Relaxed structures from a DFT study of the Hf adatom on Si-terminated C49 HfSi2(021)

They can include metastable forms and reference structures, such as a clean host or a free molecule. Learned potentials proposed many of the starting structures, and made any amorphous part.

The clean face (6 Hf and 12 Si atoms), relaxed in r2SCAN with the first 7 atoms held:
18
Lattice="3.6561 0 0 1.828 8.1532 0 0 0 24" pbc="T T F"
Si 1.828 2.965 6.5
Si 3.656 7.739 6.848
Hf 3.656 5.04 7.535
Hf 3.656 1.466 7.786
Si 1.828 6.92 8.474
Si 1.828 3.54 8.822
Si 1.828 1.339 9.758
Si 3.656 6.098 10.124
Hf 3.656 3.404 10.781
Hf 1.828 7.999 11.098
Si 1.828 5.298 11.733
Si 1.828 1.952 12.122
Si 3.656 7.94 13.069
Si 3.656 4.427 13.453
Hf 3.656 1.703 14.101
Hf 1.828 6.37 14.292
Si 1.828 3.748 14.979
Si 3.656 8.135 15.386

A slab (30 Hf and 60 Si atoms), relaxed in r2SCAN with the first 35 atoms held:
90
Lattice="9.1402 -8.1532 0 9.1402 8.1532 0 0 0 24" pbc="T T F"
Si 7.312 -5.188 6.5
Si 10.968 -5.188 6.5
Si 5.484 2.965 6.5
Si 9.14 2.965 6.5
Si 12.796 2.965 6.5
Si 1.828 -0.414 6.848
Si 5.484 -0.414 6.848
Si 9.14 -0.414 6.848
Si 12.796 -0.414 6.848
Si 16.452 -0.414 6.848
Hf 5.484 -3.113 7.535
Hf 9.14 -3.113 7.535
Hf 12.796 -3.113 7.535
Hf 7.312 5.04 7.535
Hf 10.968 5.04 7.535
Hf 9.14 -6.688 7.786
Hf 3.656 1.466 7.786
Hf 7.312 1.466 7.786
Hf 10.968 1.466 7.786
Hf 14.624 1.466 7.786
Si 3.656 -1.234 8.474
Si 7.312 -1.234 8.474
Si 10.968 -1.233 8.474
Si 14.624 -1.233 8.474
Si 9.14 6.92 8.474
Si 7.312 -4.613 8.822
Si 10.968 -4.613 8.822
Si 5.484 3.54 8.822
Si 9.14 3.54 8.822
Si 12.796 3.54 8.822
Si 1.828 1.339 9.758
Si 5.484 1.339 9.758
Si 9.14 1.339 9.758
Si 12.796 1.339 9.758
Si 16.452 1.339 9.758
Si 5.484 -2.05 10.131
Si 9.14 -2.05 10.131
Si 12.796 -2.05 10.131
Si 7.312 6.103 10.131
Si 10.968 6.103 10.131
Hf 5.484 -4.741 10.787
Hf 9.14 -4.741 10.787
Hf 12.796 -4.741 10.787
Hf 7.312 3.412 10.787
Hf 10.968 3.412 10.787
Hf 3.656 -0.154 11.095
Hf 7.312 -0.154 11.095
Hf 10.968 -0.154 11.095
Hf 14.624 -0.154 11.095
Hf 9.14 7.999 11.095
Si 3.656 -2.85 11.729
Si 7.312 -2.85 11.729
Si 10.968 -2.851 11.729
Si 14.624 -2.851 11.729
Si 9.14 5.303 11.729
Si 7.312 -6.201 12.113
Si 10.968 -6.201 12.113
Si 5.484 1.952 12.113
Si 9.14 1.952 12.113
Si 12.796 1.952 12.113
Si 1.828 -0.205 13.072
Si 5.484 -0.205 13.072
Si 9.14 -0.205 13.072
Si 12.796 -0.205 13.072
Si 16.452 -0.205 13.072
Si 5.484 -3.716 13.458
Si 9.14 -3.716 13.458
Si 12.796 -3.716 13.458
Si 7.312 4.437 13.458
Si 10.968 4.437 13.458
Hf 9.14 -6.437 14.099
Hf 3.656 1.716 14.099
Hf 7.312 1.716 14.099
Hf 10.968 1.716 14.099
Hf 14.624 1.716 14.099
Hf 3.656 -1.772 14.297
Hf 7.312 -1.772 14.297
Hf 10.968 -1.772 14.297
Hf 14.624 -1.772 14.297
Hf 9.14 6.381 14.297
Si 7.312 -4.391 14.98
Si 10.968 -4.391 14.98
Si 5.484 3.763 14.98
Si 9.14 3.763 14.98
Si 12.796 3.763 14.98
Si 1.828 -0.004 15.389
Si 5.484 -0.004 15.389
Si 9.14 -0.004 15.389
Si 12.796 -0.004 15.389
Si 16.452 -0.004 15.389

A slab (31 Hf and 60 Si atoms), relaxed in r2SCAN with the first 35 atoms held:
91
Lattice="9.1402 -8.1532 0 9.1402 8.1532 0 0 0 24" pbc="T T F"
Si 7.312 -5.188 6.5
Si 10.968 -5.188 6.5
Si 5.484 2.965 6.5
Si 9.14 2.965 6.5
Si 12.796 2.965 6.5
Si 1.828 -0.414 6.848
Si 5.484 -0.414 6.848
Si 9.14 -0.414 6.848
Si 12.796 -0.414 6.848
Si 16.452 -0.414 6.848
Hf 5.484 -3.113 7.535
Hf 9.14 -3.113 7.535
Hf 12.796 -3.113 7.535
Hf 7.312 5.04 7.535
Hf 10.968 5.04 7.535
Hf 9.14 -6.688 7.786
Hf 3.656 1.466 7.786
Hf 7.312 1.466 7.786
Hf 10.968 1.466 7.786
Hf 14.624 1.466 7.786
Si 3.656 -1.234 8.474
Si 7.312 -1.234 8.474
Si 10.968 -1.233 8.474
Si 14.624 -1.233 8.474
Si 9.14 6.92 8.474
Si 7.312 -4.613 8.822
Si 10.968 -4.613 8.822
Si 5.484 3.54 8.822
Si 9.14 3.54 8.822
Si 12.796 3.54 8.822
Si 1.828 1.339 9.758
Si 5.484 1.339 9.758
Si 9.14 1.339 9.758
Si 12.796 1.339 9.758
Si 16.452 1.339 9.758
Si 5.479 -2.051 10.129
Si 9.124 -2.041 10.117
Si 12.796 -2.041 10.123
Si 7.328 6.112 10.117
Si 10.973 6.102 10.129
Hf 5.478 -4.749 10.79
Hf 9.139 -4.741 10.787
Hf 12.796 -4.743 10.796
Hf 7.313 3.412 10.787
Hf 10.974 3.404 10.79
Hf 3.656 -0.149 11.1
Hf 7.3 -0.142 11.089
Hf 10.963 -0.149 11.097
Hf 14.63 -0.15 11.097
Hf 9.152 8.011 11.089
Si 3.656 -2.854 11.733
Si 10.968 -2.855 11.704
Si 14.625 -2.855 11.704
Si 7.299 -2.847 11.724
Si 9.153 5.306 11.724
Si 7.308 -6.198 12.112
Si 10.971 -6.205 12.117
Si 5.482 1.948 12.117
Si 9.144 1.956 12.113
Si 12.796 1.952 12.143
Si 1.842 -0.195 13.083
Si 5.47 -0.195 13.083
Si 9.107 -0.196 13.054
Si 12.796 -0.206 13.106
Si 16.485 -0.197 13.054
Si 9.084 -3.711 13.43
Si 12.796 -3.668 13.354
Si 7.368 4.442 13.429
Si 5.473 -3.733 13.457
Si 10.979 4.42 13.458
Hf 9.129 -6.435 14.093
Hf 7.323 1.719 14.094
Hf 10.961 1.698 14.131
Hf 14.632 1.697 14.131
Hf 3.656 1.753 14.134
Hf 10.862 -1.752 14.185
Hf 14.731 -1.751 14.185
Hf 3.656 -1.781 14.294
Hf 7.291 -1.772 14.279
Hf 9.161 6.381 14.28
Si 10.836 -4.475 15.038
Si 7.292 -4.395 14.984
Si 5.615 3.679 15.038
Si 12.796 3.744 14.994
Si 9.158 3.759 14.984
Si 1.838 0.016 15.398
Si 5.474 0.016 15.398
Si 9.114 -0.002 15.378
Si 16.479 -0.003 15.378
Si 12.796 -0.233 15.487
Hf 12.795 -3.114 15.961

A slab (31 Hf and 60 Si atoms), relaxed in r2SCAN with the first 35 atoms held:
91
Lattice="9.1402 -8.1532 0 9.1402 8.1532 0 0 0 24" pbc="T T F"
Si 7.312 -5.188 6.5
Si 10.968 -5.188 6.5
Si 5.484 2.965 6.5
Si 9.14 2.965 6.5
Si 12.796 2.965 6.5
Si 1.828 -0.414 6.848
Si 5.484 -0.414 6.848
Si 9.14 -0.414 6.848
Si 12.796 -0.414 6.848
Si 16.452 -0.414 6.848
Hf 5.484 -3.113 7.535
Hf 9.14 -3.113 7.535
Hf 12.796 -3.113 7.535
Hf 7.312 5.04 7.535
Hf 10.968 5.04 7.535
Hf 9.14 -6.688 7.786
Hf 3.656 1.466 7.786
Hf 7.312 1.466 7.786
Hf 10.968 1.466 7.786
Hf 14.624 1.466 7.786
Si 3.656 -1.234 8.474
Si 7.312 -1.234 8.474
Si 10.968 -1.233 8.474
Si 14.624 -1.233 8.474
Si 9.14 6.92 8.474
Si 7.312 -4.613 8.822
Si 10.968 -4.613 8.822
Si 5.484 3.54 8.822
Si 9.14 3.54 8.822
Si 12.796 3.54 8.822
Si 1.828 1.339 9.758
Si 5.484 1.339 9.758
Si 9.14 1.339 9.758
Si 12.796 1.339 9.758
Si 16.452 1.339 9.758
Si 9.137 -2.05 10.119
Si 5.468 -2.036 10.113
Si 12.812 -2.048 10.115
Si 7.318 6.11 10.119
Si 10.963 6.113 10.131
Hf 9.139 -4.753 10.786
Hf 12.801 -4.753 10.787
Hf 5.477 -4.732 10.787
Hf 7.322 3.412 10.784
Hf 10.965 3.415 10.791
Hf 7.309 -0.155 11.088
Hf 10.974 -0.155 11.091
Hf 14.627 -0.151 11.089
Hf 3.649 -0.143 11.096
Hf 9.135 8.007 11.101
Si 7.327 -2.862 11.741
Si 10.973 -2.861 11.713
Si 3.65 -2.837 11.74
Si 9.136 5.306 11.744
Si 14.6 -2.867 11.754
Si 7.29 -6.207 12.105
Si 10.97 -6.224 12.12
Si 5.517 1.936 12.098
Si 9.141 1.948 12.123
Si 12.787 1.953 12.108
Si 1.824 -0.192 13.126
Si 5.491 -0.236 13.054
Si 9.134 -0.224 13.065
Si 12.806 -0.199 13.059
Si 16.441 -0.217 13.067
Si 9.166 -3.663 13.312
Si 5.438 -3.695 13.437
Si 12.84 -3.689 13.415
Si 7.322 4.433 13.456
Si 10.961 4.444 13.468
Hf 9.079 -6.423 14.097
Hf 3.74 1.701 14.087
Hf 7.322 1.706 14.121
Hf 10.965 1.72 14.113
Hf 14.595 1.717 14.098
Hf 11.016 -1.743 14.192
Hf 3.642 -1.755 14.305
Hf 7.284 -1.774 14.253
Hf 14.626 -1.773 14.298
Hf 9.131 6.39 14.303
Si 7.203 -4.491 14.985
Si 5.482 3.76 14.971
Si 9.137 3.774 14.987
Si 12.795 3.771 14.987
Si 9.175 -0.075 15.408
Si 5.497 -0.026 15.375
Si 12.794 -0.011 15.382
Si 16.43 -0.006 15.382
Si 1.802 0.074 15.479
Si 11.025 -5.743 15.933
Hf 9.436 -3.697 15.885

A slab (31 Hf and 60 Si atoms), relaxed in r2SCAN with the first 35 atoms held:
91
Lattice="9.1402 -8.1532 0 9.1402 8.1532 0 0 0 24" pbc="T T F"
Si 7.312 -5.188 6.5
Si 10.968 -5.188 6.5
Si 5.484 2.965 6.5
Si 9.14 2.965 6.5
Si 12.796 2.965 6.5
Si 1.828 -0.414 6.848
Si 5.484 -0.414 6.848
Si 9.14 -0.414 6.848
Si 12.796 -0.414 6.848
Si 16.452 -0.414 6.848
Hf 5.484 -3.113 7.535
Hf 9.14 -3.113 7.535
Hf 12.796 -3.113 7.535
Hf 7.312 5.04 7.535
Hf 10.968 5.04 7.535
Hf 9.14 -6.688 7.786
Hf 3.656 1.466 7.786
Hf 7.312 1.466 7.786
Hf 10.968 1.466 7.786
Hf 14.624 1.466 7.786
Si 3.656 -1.234 8.474
Si 7.312 -1.234 8.474
Si 10.968 -1.233 8.474
Si 14.624 -1.233 8.474
Si 9.14 6.92 8.474
Si 7.312 -4.613 8.822
Si 10.968 -4.613 8.822
Si 5.484 3.54 8.822
Si 9.14 3.54 8.822
Si 12.796 3.54 8.822
Si 1.828 1.339 9.758
Si 5.484 1.339 9.758
Si 9.14 1.339 9.758
Si 12.796 1.339 9.758
Si 16.452 1.339 9.758
Si 5.489 -2.046 10.14
Si 9.137 -2.044 10.134
Si 12.796 -2.049 10.137
Si 7.315 6.109 10.134
Si 10.963 6.107 10.14
Hf 5.484 -4.737 10.794
Hf 9.124 -4.729 10.785
Hf 12.796 -4.74 10.78
Hf 7.328 3.424 10.785
Hf 10.968 3.416 10.794
Hf 3.656 -0.151 11.085
Hf 7.321 -0.157 11.099
Hf 10.967 -0.152 11.096
Hf 14.626 -0.152 11.096
Hf 9.131 7.997 11.099
Si 3.656 -2.842 11.743
Si 10.965 -2.848 11.744
Si 14.627 -2.848 11.744
Si 7.324 -2.847 11.759
Si 9.128 5.307 11.759
Si 7.304 -6.211 12.116
Si 10.894 -6.229 12.055
Si 5.558 1.924 12.055
Si 9.148 1.942 12.116
Si 12.796 1.946 12.114
Si 1.814 -0.211 13.115
Si 5.498 -0.211 13.116
Si 9.149 -0.22 13.078
Si 12.796 -0.215 13.072
Si 16.443 -0.22 13.078
Si 12.796 -3.695 13.394
Si 5.491 -3.71 13.474
Si 9.16 -3.732 13.518
Si 7.293 4.421 13.517
Si 10.962 4.443 13.474
Hf 3.656 1.72 13.812
Hf 9.119 -6.433 14.102
Hf 7.333 1.72 14.102
Hf 10.972 1.72 14.104
Hf 14.62 1.72 14.104
Hf 3.656 -1.761 14.301
Hf 7.301 -1.763 14.318
Hf 10.984 -1.783 14.305
Hf 14.609 -1.783 14.305
Hf 9.151 6.39 14.318
Si 11.111 -4.474 15.047
Si 7.311 -4.383 15.001
Si 5.342 3.679 15.046
Si 9.141 3.77 15.002
Si 12.796 3.788 14.985
Si 9.151 -0.009 15.393
Si 12.796 -0.002 15.387
Si 16.442 -0.009 15.393
Si 1.875 0.108 15.482
Si 5.437 0.108 15.481
Hf 3.655 1.928 16.485

A slab (31 Hf and 60 Si atoms), relaxed in r2SCAN with the first 35 atoms held:
91
Lattice="9.1402 -8.1532 0 9.1402 8.1532 0 0 0 24" pbc="T T F"
Si 7.312 -5.188 6.5
Si 10.968 -5.188 6.5
Si 5.484 2.965 6.5
Si 9.14 2.965 6.5
Si 12.796 2.965 6.5
Si 1.828 -0.414 6.848
Si 5.484 -0.414 6.848
Si 9.14 -0.414 6.848
Si 12.796 -0.414 6.848
Si 16.452 -0.414 6.848
Hf 5.484 -3.113 7.535
Hf 9.14 -3.113 7.535
Hf 12.796 -3.113 7.535
Hf 7.312 5.04 7.535
Hf 10.968 5.04 7.535
Hf 9.14 -6.688 7.786
Hf 3.656 1.466 7.786
Hf 7.312 1.466 7.786
Hf 10.968 1.466 7.786
Hf 14.624 1.466 7.786
Si 3.656 -1.234 8.474
Si 7.312 -1.234 8.474
Si 10.968 -1.233 8.474
Si 14.624 -1.233 8.474
Si 9.14 6.92 8.474
Si 7.312 -4.613 8.822
Si 10.968 -4.613 8.822
Si 5.484 3.54 8.822
Si 9.14 3.54 8.822
Si 12.796 3.54 8.822
Si 1.828 1.339 9.758
Si 5.484 1.339 9.758
Si 9.14 1.339 9.758
Si 12.796 1.339 9.758
Si 16.452 1.339 9.758
Si 5.483 -2.053 10.131
Si 9.122 -2.041 10.117
Si 12.814 -2.041 10.117
Si 7.313 6.101 10.131
Si 10.968 6.096 10.135
Hf 9.136 -4.75 10.781
Hf 12.8 -4.75 10.781
Hf 5.486 -4.748 10.789
Hf 7.31 3.405 10.789
Hf 10.968 3.399 10.79
Hf 3.653 -0.155 11.104
Hf 7.301 -0.142 11.095
Hf 10.968 -0.13 11.072
Hf 14.635 -0.143 11.095
Hf 9.143 7.997 11.104
Si 10.968 -2.853 11.601
Si 3.655 -2.86 11.739
Si 7.301 -2.846 11.721
Si 14.636 -2.846 11.721
Si 9.141 5.293 11.739
Si 7.318 -6.213 12.12
Si 10.968 -6.212 12.123
Si 5.478 1.94 12.12
Si 9.133 1.955 12.126
Si 12.804 1.955 12.126
Si 1.828 -0.212 13.088
Si 5.474 -0.214 13.081
Si 9.116 -0.208 13.074
Si 12.82 -0.208 13.074
Si 16.462 -0.214 13.081
Si 9.114 -3.735 13.434
Si 12.822 -3.735 13.433
Si 5.48 -3.729 13.474
Si 7.316 4.424 13.474
Si 10.968 4.421 13.47
Hf 10.968 -1.794 14.018
Hf 9.141 -6.433 14.129
Hf 3.655 1.72 14.129
Hf 7.297 1.722 14.109
Hf 10.968 1.717 14.101
Hf 14.639 1.722 14.109
Hf 3.657 -1.787 14.297
Hf 7.313 -1.79 14.275
Hf 14.624 -1.79 14.275
Hf 9.139 6.366 14.297
Si 7.324 -4.39 14.986
Si 10.969 -4.263 15.019
Si 9.138 3.732 14.988
Si 12.799 3.732 14.987
Si 5.472 3.763 14.986
Si 1.828 -0.012 15.404
Si 5.476 -0.015 15.396
Si 16.46 -0.015 15.396
Si 9.156 -0.019 15.467
Si 12.78 -0.019 15.467
Hf 10.969 -1.407 16.646

A slab (31 Hf and 60 Si atoms), relaxed in r2SCAN with the first 35 atoms held:
91
Lattice="9.1402 -8.1532 0 9.1402 8.1532 0 0 0 24" pbc="T T F"
Si 7.312 -5.188 6.5
Si 10.968 -5.188 6.5
Si 5.484 2.965 6.5
Si 9.14 2.965 6.5
Si 12.796 2.965 6.5
Si 1.828 -0.414 6.848
Si 5.484 -0.414 6.848
Si 9.14 -0.414 6.848
Si 12.796 -0.414 6.848
Si 16.452 -0.414 6.848
Hf 5.484 -3.113 7.535
Hf 9.14 -3.113 7.535
Hf 12.796 -3.113 7.535
Hf 7.312 5.04 7.535
Hf 10.968 5.04 7.535
Hf 9.14 -6.688 7.786
Hf 3.656 1.466 7.786
Hf 7.312 1.466 7.786
Hf 10.968 1.466 7.786
Hf 14.624 1.466 7.786
Si 3.656 -1.234 8.474
Si 7.312 -1.234 8.474
Si 10.968 -1.233 8.474
Si 14.624 -1.233 8.474
Si 9.14 6.92 8.474
Si 7.312 -4.613 8.822
Si 10.968 -4.613 8.822
Si 5.484 3.54 8.822
Si 9.14 3.54 8.822
Si 12.796 3.54 8.822
Si 1.828 1.339 9.758
Si 5.484 1.339 9.758
Si 9.14 1.339 9.758
Si 12.796 1.339 9.758
Si 16.452 1.339 9.758
Si 5.468 -2.041 10.117
Si 9.14 -2.041 10.122
Si 12.812 -2.041 10.117
Si 7.317 6.102 10.129
Si 10.963 6.102 10.129
Hf 5.483 -4.741 10.787
Hf 9.14 -4.744 10.796
Hf 12.797 -4.741 10.787
Hf 7.318 3.404 10.79
Hf 10.962 3.404 10.79
Hf 3.643 -0.142 11.09
Hf 7.307 -0.15 11.097
Hf 10.974 -0.15 11.097
Hf 14.637 -0.142 11.09
Hf 9.14 8.005 11.1
Si 7.311 -2.855 11.704
Si 10.969 -2.855 11.704
Si 3.643 -2.847 11.724
Si 14.637 -2.847 11.724
Si 9.14 5.3 11.732
Si 7.315 -6.205 12.117
Si 10.966 -6.205 12.117
Si 5.488 1.956 12.113
Si 9.14 1.952 12.142
Si 12.792 1.955 12.113
Si 1.815 -0.196 13.083
Si 5.452 -0.197 13.054
Si 9.14 -0.205 13.107
Si 12.829 -0.197 13.054
Si 16.466 -0.195 13.083
Si 5.428 -3.711 13.429
Si 9.14 -3.669 13.354
Si 12.853 -3.711 13.428
Si 7.323 4.42 13.458
Si 10.957 4.42 13.458
Hf 9.14 -6.4 14.134
Hf 3.668 1.719 14.093
Hf 7.304 1.697 14.13
Hf 10.976 1.697 14.13
Hf 14.613 1.718 14.094
Hf 7.207 -1.752 14.185
Hf 11.074 -1.752 14.185
Hf 3.636 -1.772 14.28
Hf 14.645 -1.772 14.279
Hf 9.14 6.372 14.294
Si 7.18 -4.476 15.038
Si 11.101 -4.476 15.038
Si 9.14 3.744 14.994
Si 5.502 3.758 14.984
Si 12.777 3.759 14.984
Si 1.818 0.016 15.398
Si 5.458 -0.003 15.378
Si 12.823 -0.003 15.378
Si 16.462 0.016 15.398
Si 9.14 -0.235 15.488
Hf 9.14 -3.117 15.961

A slab (31 Hf and 60 Si atoms), relaxed in r2SCAN with the first 35 atoms held:
91
Lattice="9.1402 -8.1532 0 9.1402 8.1532 0 0 0 24" pbc="T T F"
Si 7.312 -5.188 6.5
Si 10.968 -5.188 6.5
Si 5.484 2.965 6.5
Si 9.14 2.965 6.5
Si 12.796 2.965 6.5
Si 1.828 -0.414 6.848
Si 5.484 -0.414 6.848
Si 9.14 -0.414 6.848
Si 12.796 -0.414 6.848
Si 16.452 -0.414 6.848
Hf 5.484 -3.113 7.535
Hf 9.14 -3.113 7.535
Hf 12.796 -3.113 7.535
Hf 7.312 5.04 7.535
Hf 10.968 5.04 7.535
Hf 9.14 -6.688 7.786
Hf 3.656 1.466 7.786
Hf 7.312 1.466 7.786
Hf 10.968 1.466 7.786
Hf 14.624 1.466 7.786
Si 3.656 -1.234 8.474
Si 7.312 -1.234 8.474
Si 10.968 -1.233 8.474
Si 14.624 -1.233 8.474
Si 9.14 6.92 8.474
Si 7.312 -4.613 8.822
Si 10.968 -4.613 8.822
Si 5.484 3.54 8.822
Si 9.14 3.54 8.822
Si 12.796 3.54 8.822
Si 1.828 1.339 9.758
Si 5.484 1.339 9.758
Si 9.14 1.339 9.758
Si 12.796 1.339 9.758
Si 16.452 1.339 9.758
Si 9.134 -2.053 10.137
Si 5.481 -2.041 10.137
Si 12.787 -2.044 10.134
Si 7.326 6.133 10.131
Si 10.97 6.118 10.139
Hf 5.474 -4.741 10.779
Hf 9.13 -4.744 10.801
Hf 12.798 -4.738 10.783
Hf 7.337 3.439 10.764
Hf 10.962 3.411 10.778
Hf 7.32 -0.161 11.099
Hf 10.956 -0.154 11.096
Hf 3.641 -0.14 11.116
Hf 14.621 -0.148 11.105
Hf 9.161 8.014 11.158
Si 3.646 -2.845 11.722
Si 14.626 -2.839 11.72
Si 9.157 5.323 11.739
Si 7.32 -2.851 11.757
Si 10.958 -2.856 11.766
Si 5.573 1.944 12.03
Si 7.282 -6.208 12.109
Si 10.945 -6.237 12.068
Si 9.136 1.941 12.114
Si 12.773 1.948 12.108
Si 5.482 -0.195 13.095
Si 9.136 -0.225 13.076
Si 12.759 -0.217 13.064
Si 16.443 -0.218 13.098
Si 5.468 -3.706 13.433
Si 12.78 -3.668 13.447
Si 1.877 -0.056 13.395
Si 7.328 4.461 13.424
Si 9.13 -3.72 13.514
Si 10.968 4.435 13.452
Hf 3.806 1.852 13.839
Hf 9.042 -6.387 14.113
Hf 7.306 1.739 14.103
Hf 10.951 1.715 14.101
Hf 14.572 1.741 14.086
Hf 3.664 -1.801 14.245
Hf 10.953 -1.805 14.34
Hf 14.595 -1.757 14.277
Hf 7.269 -1.744 14.317
Hf 9.152 6.374 14.295
Si 5.52 3.809 14.928
Si 7.242 -4.361 14.997
Si 9.137 3.77 14.966
Si 12.787 3.767 14.968
Si 11.053 -4.576 15.093
Si 9.122 -0.01 15.389
Si 12.749 -0.003 15.376
Si 5.258 0.102 15.438
Si 16.283 -0.003 15.455
Hf 2.339 0.938 15.962
Si 0.063 0.046 16.366

A slab (31 Hf and 60 Si atoms), relaxed in r2SCAN with the first 35 atoms held:
91
Lattice="9.1402 -8.1532 0 9.1402 8.1532 0 0 0 24" pbc="T T F"
Si 7.312 -5.188 6.5
Si 10.968 -5.188 6.5
Si 5.484 2.965 6.5
Si 9.14 2.965 6.5
Si 12.796 2.965 6.5
Si 1.828 -0.414 6.848
Si 5.484 -0.414 6.848
Si 9.14 -0.414 6.848
Si 12.796 -0.414 6.848
Si 16.452 -0.414 6.848
Hf 5.484 -3.113 7.535
Hf 9.14 -3.113 7.535
Hf 12.796 -3.113 7.535
Hf 7.312 5.04 7.535
Hf 10.968 5.04 7.535
Hf 9.14 -6.688 7.786
Hf 3.656 1.466 7.786
Hf 7.312 1.466 7.786
Hf 10.968 1.466 7.786
Hf 14.624 1.466 7.786
Si 3.656 -1.234 8.474
Si 7.312 -1.234 8.474
Si 10.968 -1.233 8.474
Si 14.624 -1.233 8.474
Si 9.14 6.92 8.474
Si 7.312 -4.613 8.822
Si 10.968 -4.613 8.822
Si 5.484 3.54 8.822
Si 9.14 3.54 8.822
Si 12.796 3.54 8.822
Si 1.828 1.339 9.758
Si 5.484 1.339 9.758
Si 9.14 1.339 9.758
Si 12.796 1.339 9.758
Si 16.452 1.339 9.758
Si 5.475 -2.046 10.124
Si 9.134 -2.034 10.131
Si 12.802 -2.034 10.13
Si 7.322 6.107 10.124
Si 10.968 6.093 10.121
Hf 5.494 -4.752 10.77
Hf 9.142 -4.726 10.791
Hf 12.794 -4.726 10.791
Hf 7.302 3.402 10.77
Hf 10.968 3.379 10.759
Hf 3.628 -0.156 11.108
Hf 7.288 -0.149 11.102
Hf 10.968 -0.141 11.107
Hf 14.649 -0.149 11.102
Hf 9.168 7.997 11.108
Si 3.649 -2.872 11.682
Si 7.295 -2.837 11.723
Si 10.968 -2.832 11.746
Si 14.642 -2.837 11.723
Si 9.147 5.282 11.682
Si 7.337 -6.196 12.112
Si 10.968 -6.23 12.104
Si 5.46 1.957 12.113
Si 9.121 1.964 12.123
Si 12.815 1.964 12.123
Si 5.431 -0.184 13.097
Si 9.102 -0.199 13.057
Si 12.834 -0.199 13.057
Si 16.506 -0.184 13.097
Si 1.828 -0.132 13.263
Si 5.49 -3.747 13.429
Si 9.08 -3.65 13.44
Si 12.857 -3.65 13.44
Si 7.306 4.406 13.429
Si 10.969 4.364 13.398
Hf 9.149 -6.364 14.121
Hf 7.258 1.705 14.122
Hf 10.968 1.686 14.09
Hf 14.678 1.705 14.121
Hf 3.647 1.789 14.122
Hf 3.641 -1.868 14.194
Hf 9.155 6.285 14.194
Hf 7.259 -1.74 14.303
Hf 10.968 -1.663 14.268
Hf 14.678 -1.74 14.303
Si 10.968 -4.214 14.884
Si 9.153 3.712 14.936
Si 12.784 3.712 14.936
Si 7.274 -4.35 14.998
Si 5.523 3.803 14.998
Si 5.256 -0.056 15.439
Si 16.682 -0.057 15.44
Si 9.093 0.007 15.374
Si 12.844 0.007 15.374
Hf 1.827 -0.179 15.924
Si 10.968 -5.892 16.338

A slab (31 Hf and 60 Si atoms), relaxed in r2SCAN with the first 35 atoms held:
91
Lattice="9.1402 -8.1532 0 9.1402 8.1532 0 0 0 24" pbc="T T F"
Si 7.312 -5.188 6.5
Si 10.968 -5.188 6.5
Si 5.484 2.965 6.5
Si 9.14 2.965 6.5
Si 12.796 2.965 6.5
Si 1.828 -0.414 6.848
Si 5.484 -0.414 6.848
Si 9.14 -0.414 6.848
Si 12.796 -0.414 6.848
Si 16.452 -0.414 6.848
Hf 5.484 -3.113 7.535
Hf 9.14 -3.113 7.535
Hf 12.796 -3.113 7.535
Hf 7.312 5.04 7.535
Hf 10.968 5.04 7.535
Hf 9.14 -6.688 7.786
Hf 3.656 1.466 7.786
Hf 7.312 1.466 7.786
Hf 10.968 1.466 7.786
Hf 14.624 1.466 7.786
Si 3.656 -1.234 8.474
Si 7.312 -1.234 8.474
Si 10.968 -1.233 8.474
Si 14.624 -1.233 8.474
Si 9.14 6.92 8.474
Si 7.312 -4.613 8.822
Si 10.968 -4.613 8.822
Si 5.484 3.54 8.822
Si 9.14 3.54 8.822
Si 12.796 3.54 8.822
Si 1.828 1.339 9.758
Si 5.484 1.339 9.758
Si 9.14 1.339 9.758
Si 12.796 1.339 9.758
Si 16.452 1.339 9.758
Si 5.476 -2.033 10.139
Si 9.146 -2.042 10.146
Si 12.796 -2.046 10.133
Si 7.32 6.116 10.139
Si 10.971 6.107 10.14
Hf 5.459 -4.723 10.781
Hf 9.137 -4.734 10.784
Hf 12.808 -4.73 10.788
Hf 7.32 3.417 10.779
Hf 10.969 3.404 10.787
Hf 7.317 -0.154 11.106
Hf 10.972 -0.152 11.106
Hf 14.612 -0.159 11.102
Hf 3.634 -0.144 11.127
Hf 9.166 8.005 11.102
Si 3.637 -2.834 11.738
Si 14.631 -2.845 11.746
Si 9.147 5.311 11.729
Si 7.308 -2.844 11.765
Si 10.981 -2.848 11.764
Si 7.213 -6.218 12.037
Si 11.002 -6.246 12.042
Si 9.143 1.946 12.123
Si 12.793 1.939 12.123
Si 5.516 1.953 12.098
Si 5.476 -0.207 13.077
Si 9.151 -0.219 13.081
Si 12.798 -0.227 13.083
Si 16.458 -0.19 13.098
Si 9.164 -3.66 13.447
Si 1.811 -0.064 13.4
Si 7.327 4.449 13.438
Si 5.443 -3.71 13.47
Si 12.799 -3.706 13.493
Si 10.977 4.426 13.46
Hf 9.037 -6.316 13.786
Hf 3.732 1.782 14.02
Hf 7.312 1.727 14.116
Hf 10.977 1.709 14.111
Hf 14.628 1.719 14.132
Hf 3.641 -1.776 14.292
Hf 14.657 -1.75 14.307
Hf 7.296 -1.717 14.31
Hf 9.15 6.369 14.262
Hf 10.976 -1.791 14.357
Si 7.315 -4.358 14.942
Si 5.53 3.793 14.97
Si 9.146 3.773 14.968
Si 12.771 3.777 14.996
Si 10.979 -4.571 15.066
Si 5.396 0.023 15.4
Si 9.145 0 15.396
Si 12.819 -0.016 15.401
Si 16.688 0.048 15.478
Hf 1.342 0.876 15.936
Si 8.107 -5.995 16.414
